Relaxed structures from a DFT study of bis(1-dimethylamino-2-propoxo)copper adsorbed on bare Cu(111)

They can include metastable forms and reference structures, such as a clean host or a free molecule. Learned potentials proposed many of the starting structures, and made any amorphous part.

The free adsorbate (C10CuH24N2O2, net moment 1 μB), relaxed in rev-vdW-DF2:
39
C10CuH24N2O2
Cu -0.004 0.007 -0.004
O 1.555 1.017 0.304
C 1.649 1.496 1.613
C 2.529 2.742 1.669
C 0.241 1.808 2.135
N -0.659 0.667 1.844
C -0.466 -0.449 2.784
C -2.075 1.059 1.815
H 2.109 0.732 2.288
H 2.101 3.531 1.032
H 2.628 3.125 2.697
H 3.532 2.503 1.289
H -0.144 2.676 1.576
H 0.225 2.049 3.218
H -0.761 -0.15 3.809
H 0.588 -0.753 2.792
H -1.082 -1.295 2.454
H -2.208 1.887 1.107
H -2.668 0.203 1.471
H -2.414 1.382 2.818
O -1.531 -1.06 -0.28
C -1.414 -1.911 -1.383
C -2.791 -2.28 -1.927
C -0.576 -1.219 -2.464
N 0.65 -0.651 -1.853
C 1.224 0.441 -2.651
C 1.673 -1.679 -1.598
H -0.9 -2.864 -1.1
H -3.379 -2.771 -1.14
H -2.72 -2.964 -2.787
H -3.327 -1.369 -2.236
H -0.314 -1.892 -3.305
H -1.162 -0.374 -2.859
H 2.046 0.895 -2.083
H 1.594 0.065 -3.624
H 0.456 1.203 -2.829
H 2.506 -1.216 -1.055
H 1.249 -2.485 -0.987
H 2.04 -2.106 -2.551

The free adsorbate (C10CuH24N2O2, net moment 1 μB), relaxed in vdW-DF2:
39
C10CuH24N2O2
Cu 0.005 -0.009 0.005
O 1.573 1.046 0.33
C 1.659 1.541 1.656
C 2.534 2.805 1.699
C 0.238 1.842 2.189
N -0.671 0.676 1.919
C -0.472 -0.431 2.898
C -2.106 1.07 1.885
H 2.126 0.788 2.321
H 2.1 3.584 1.066
H 2.633 3.191 2.719
H 3.53 2.574 1.32
H -0.162 2.695 1.635
H 0.235 2.087 3.262
H -0.759 -0.109 3.908
H 0.573 -0.734 2.907
H -1.087 -1.277 2.595
H -2.241 1.869 1.157
H -2.696 0.21 1.574
H -2.438 1.42 2.871
O -1.552 -1.083 -0.309
C -1.434 -1.937 -1.435
C -2.827 -2.289 -1.987
C -0.577 -1.246 -2.522
N 0.68 -0.692 -1.909
C 1.262 0.417 -2.713
C 1.708 -1.748 -1.683
H -0.937 -2.885 -1.153
H -3.416 -2.775 -1.208
H -2.759 -2.967 -2.844
H -3.35 -1.38 -2.294
H -0.329 -1.921 -3.355
H -1.141 -0.397 -2.916
H 2.097 0.846 -2.162
H 1.603 0.053 -3.692
H 0.507 1.187 -2.861
H 2.551 -1.305 -1.156
H 1.288 -2.549 -1.077
H 2.049 -2.166 -2.64
